Relaxed structures: P63/mmc MoS2(0001) on C2/m AlNbO4(001)

8 cells of MoS2(0001) on 3 of AlNbO4(001), with [11-20] along [1-10]; the film is strained by +0.1% and −2.4% in the plane and +1.1% along its normal. The learned potential PET-MAD placed the film on the substrate, for up to three pairs of terminations. DFT then relaxed up to 6 Å on each side of the interface, with the rest of the substrate held and the rest of the film rigid, and the same atoms of each slab alone.

The interface (18 Al, 32 Mo, 18 Nb, 72 O and 64 S atoms), relaxed in r2SCAN+rVV10:
204
Lattice="1.8774 6.0536 0 -9.3872 6.0536 0 0 0 56" pbc="T T F"
O -1.879 2.042 7.298
O -7.511 8.096 7.298
O -3.756 8.096 7.298
O -3.755 4.274 7.431
O 0 4.274 7.431
O -5.632 10.327 7.431
O -5.632 5.829 7.554
O -1.877 5.829 7.554
O -7.51 11.882 7.554
Al -5.632 3.841 7.678
Al -1.877 3.841 7.678
Al -7.509 9.894 7.678
Nb -7.51 6.357 7.945
Nb -3.755 6.357 7.945
Nb -0.001 6.357 7.945
O -5.633 3.739 9.468
O -1.879 3.739 9.468
O -7.511 9.792 9.468
O -7.511 6.489 9.733
O -3.756 6.489 9.733
O -0.001 6.489 9.733
Nb -5.635 3.883 11.251
Nb -1.88 3.883 11.251
Nb -7.513 9.937 11.251
O -3.756 4.408 11.449
O -0.002 4.408 11.449
O -5.634 10.462 11.449
Al -7.51 6.345 11.584
Al -3.755 6.345 11.584
Al 0 6.345 11.584
O -1.879 2.115 11.839
O -5.632 6.001 11.807
O -1.877 6.001 11.807
O -7.511 8.168 11.839
O -3.756 8.168 11.839
O -7.509 12.054 11.807
O -5.632 4.049 13.533
O -1.877 4.049 13.533
O -7.51 10.103 13.533
O -7.51 6.227 13.565
O -3.755 6.227 13.565
O 0 6.227 13.565
Al -5.632 5.876 13.775
Al -1.877 5.876 13.775
Al -7.51 11.929 13.775
O 0 1.758 13.943
O -5.632 7.811 13.943
O -1.877 7.811 13.943
Nb -1.877 2.283 14.15
Nb -7.51 8.337 14.15
Nb -3.755 8.337 14.15
O -5.632 5.721 15.601
O -1.877 5.721 15.601
O -7.51 11.775 15.601
O -1.877 2.424 15.937
O -7.51 8.478 15.937
O -3.755 8.478 15.937
Nb -5.632 5.863 17.389
Nb -1.877 5.863 17.389
Nb -7.51 11.916 17.389
O -7.51 6.388 17.596
O -3.755 6.388 17.596
O 0 6.388 17.596
Al -1.877 2.27 17.764
Al -7.51 8.323 17.764
Al -3.755 8.323 17.764
O 0 1.919 17.974
O -5.632 4.097 18.005
O -1.877 4.097 18.005
O -5.632 7.973 17.974
O -1.877 7.973 17.974
O -7.51 10.15 18.005
O -1.877 2.147 19.733
O -5.633 6.034 19.69
O -1.877 6.034 19.693
O -7.511 8.201 19.733
O -3.755 8.2 19.732
O -7.51 12.09 19.691
Al -0.001 1.802 19.964
Al -5.633 7.855 19.957
Al -1.877 7.855 19.957
O -3.755 3.735 20.083
O 0 3.736 20.088
O -5.632 9.788 20.085
Nb -5.632 4.26 20.284
Nb -1.878 4.26 20.291
Nb -7.51 10.315 20.283
O -0.002 1.668 21.812
O -5.637 7.716 21.8
O -1.875 7.719 21.801
O -5.631 4.394 22.065
O -1.883 4.384 22.071
O -7.508 10.455 22.062
Nb -0.001 1.798 23.602
Nb -5.637 7.846 23.587
Nb -1.88 7.84 23.588
Al -5.633 4.292 23.862
Al -1.886 4.287 23.877
Al -7.511 10.355 23.855
O -1.881 2.314 23.982
O -7.51 8.385 23.972
O -3.76 8.359 23.967
O -3.763 3.868 24.089
O -0.004 3.882 24.088
O -5.627 9.934 24.088
O 0.014 0.047 24.221
O -5.642 6.099 24.219
O -1.896 6.091 24.205
S 0.048 1.967 26.97
S -5.136 3.495 26.987
S -2.063 4.243 26.968
S 0.987 4.985 26.982
S -7.237 5.75 26.984
S -4.178 6.513 26.984
S -1.136 7.28 26.975
S -6.29 8.764 26.993
Mo -3.393 2.99 28.539
Mo -0.338 3.735 28.54
Mo -2.449 6.012 28.539
Mo 0.597 6.764 28.534
Mo -5.507 5.258 28.553
Mo -7.619 7.515 28.552
Mo -4.564 8.277 28.557
Mo -6.675 10.542 28.553
S 0.035 1.966 30.108
S -5.116 3.488 30.116
S -2.066 4.242 30.104
S 0.978 4.997 30.11
S -7.235 5.75 30.122
S -4.172 6.508 30.118
S -1.128 7.272 30.104
S -6.296 8.773 30.122
S -3.394 2.984 33.225
S -0.343 3.74 33.225
S -5.506 5.254 33.225
S -2.455 6.01 33.225
S 0.596 6.767 33.225
S -7.618 7.524 33.225
S -4.567 8.281 33.225
S -6.679 10.551 33.225
Mo 0.043 1.973 34.79
Mo -5.12 3.486 34.79
Mo -2.07 4.243 34.79
Mo 0.981 5 34.79
Mo -7.233 5.756 34.79
Mo -4.182 6.513 34.79
Mo -1.131 7.27 34.79
Mo -6.294 8.783 34.79
S -3.393 2.984 36.356
S -0.342 3.741 36.356
S -5.505 5.254 36.356
S -2.454 6.011 36.356
S 0.596 6.768 36.356
S -7.617 7.524 36.356
S -4.567 8.281 36.356
S -6.679 10.551 36.356
S 0.05 1.978 39.492
S -5.113 3.491 39.492
S -2.062 4.248 39.492
S 0.989 5.005 39.492
S -7.225 5.761 39.492
S -4.174 6.518 39.492
S -1.123 7.275 39.492
S -6.286 8.788 39.492
Mo -3.386 2.989 41.057
Mo -0.335 3.746 41.057
Mo -5.498 5.259 41.057
Mo -2.447 6.016 41.057
Mo 0.604 6.772 41.057
Mo -7.61 7.529 41.057
Mo -4.559 8.286 41.057
Mo -6.671 10.556 41.057
S 0.049 1.978 42.623
S -5.114 3.491 42.623
S -2.063 4.248 42.623
S 0.988 5.004 42.623
S -7.226 5.761 42.623
S -4.175 6.518 42.623
S -1.124 7.274 42.623
S -6.287 8.788 42.623
S -3.392 2.98 45.675
S -0.341 3.736 45.675
S -5.504 5.25 45.675
S -2.453 6.006 45.675
S 0.598 6.763 45.675
S -7.616 7.52 45.675
S -4.565 8.277 45.675
S -6.677 10.547 45.675
Mo 0.044 1.97 47.24
Mo -5.119 3.484 47.24
Mo -2.069 4.24 47.24
Mo 0.982 4.997 47.24
Mo -7.232 5.754 47.24
Mo -4.181 6.511 47.24
Mo -1.13 7.267 47.24
Mo -6.293 8.781 47.24
S -3.393 2.981 48.805
S -0.342 3.738 48.805
S -5.505 5.251 48.805
S -2.454 6.008 48.805
S 0.596 6.764 48.805
S -7.617 7.521 48.805
S -4.566 8.278 48.805
S -6.679 10.548 48.805

The strained slab of P63/mmc MoS2(0001) alone (32 Mo and 64 S atoms), relaxed in r2SCAN+rVV10:
96
Lattice="1.8774 6.0536 0 -9.3872 6.0536 0 0 0 35.84" pbc="T T F"
S 0.046 1.968 7.04
S -5.117 3.481 7.04
S -2.066 4.238 7.04
S 0.984 4.993 7.04
S -7.23 5.752 7.04
S -4.178 6.507 7.039
S -1.128 7.267 7.041
S -6.292 8.778 7.04
Mo -3.391 2.978 8.605
Mo -0.341 3.735 8.606
Mo -5.503 5.248 8.604
Mo -2.452 6.005 8.605
Mo 0.599 6.762 8.605
Mo -7.615 7.518 8.605
Mo -4.565 8.275 8.604
Mo -6.677 10.545 8.605
S 0.044 1.968 10.17
S -5.119 3.482 10.168
S -2.069 4.239 10.17
S 0.983 4.996 10.169
S -7.231 5.752 10.169
S -4.181 6.509 10.169
S -1.129 7.266 10.169
S -6.293 8.779 10.169
S -3.395 2.971 13.221
S -0.344 3.727 13.221
S -5.507 5.241 13.221
S -2.456 5.997 13.221
S 0.595 6.754 13.221
S -7.619 7.511 13.221
S -4.568 8.268 13.221
S -6.68 10.538 13.221
Mo 0.041 1.96 14.786
Mo -5.121 3.473 14.786
Mo -2.071 4.23 14.786
Mo 0.98 4.987 14.786
Mo -7.234 5.744 14.786
Mo -4.183 6.5 14.786
Mo -1.132 7.257 14.786
Mo -6.295 8.77 14.786
S -3.394 2.971 16.352
S -0.343 3.728 16.352
S -5.506 5.241 16.352
S -2.456 5.998 16.352
S 0.595 6.755 16.352
S -7.619 7.511 16.352
S -4.568 8.268 16.352
S -6.68 10.538 16.352
S 0.049 1.965 19.488
S -5.114 3.479 19.488
S -2.063 4.235 19.488
S 0.988 4.992 19.488
S -7.226 5.749 19.488
S -4.175 6.505 19.488
S -1.124 7.262 19.488
S -6.287 8.775 19.488
Mo -3.387 2.976 21.053
Mo -0.336 3.733 21.053
Mo -5.499 5.246 21.053
Mo -2.448 6.003 21.053
Mo 0.603 6.76 21.053
Mo -7.611 7.516 21.053
Mo -4.56 8.273 21.053
Mo -6.672 10.543 21.053
S 0.048 1.965 22.618
S -5.115 3.478 22.618
S -2.064 4.235 22.618
S 0.987 4.992 22.618
S -7.227 5.748 22.618
S -4.176 6.505 22.618
S -1.125 7.262 22.618
S -6.288 8.775 22.618
S -3.393 2.967 25.671
S -0.342 3.724 25.671
S -5.505 5.237 25.671
S -2.454 5.994 25.671
S 0.597 6.75 25.671
S -7.617 7.507 25.671
S -4.566 8.264 25.671
S -6.678 10.534 25.671
Mo 0.042 1.958 27.235
Mo -5.12 3.471 27.235
Mo -2.07 4.228 27.235
Mo 0.981 4.984 27.235
Mo -7.233 5.741 27.235
Mo -4.182 6.498 27.235
Mo -1.131 7.254 27.235
Mo -6.294 8.768 27.235
S -3.394 2.968 28.801
S -0.343 3.725 28.801
S -5.506 5.238 28.801
S -2.456 5.995 28.801
S 0.595 6.751 28.801
S -7.618 7.508 28.801
S -4.568 8.265 28.801
S -6.68 10.535 28.801
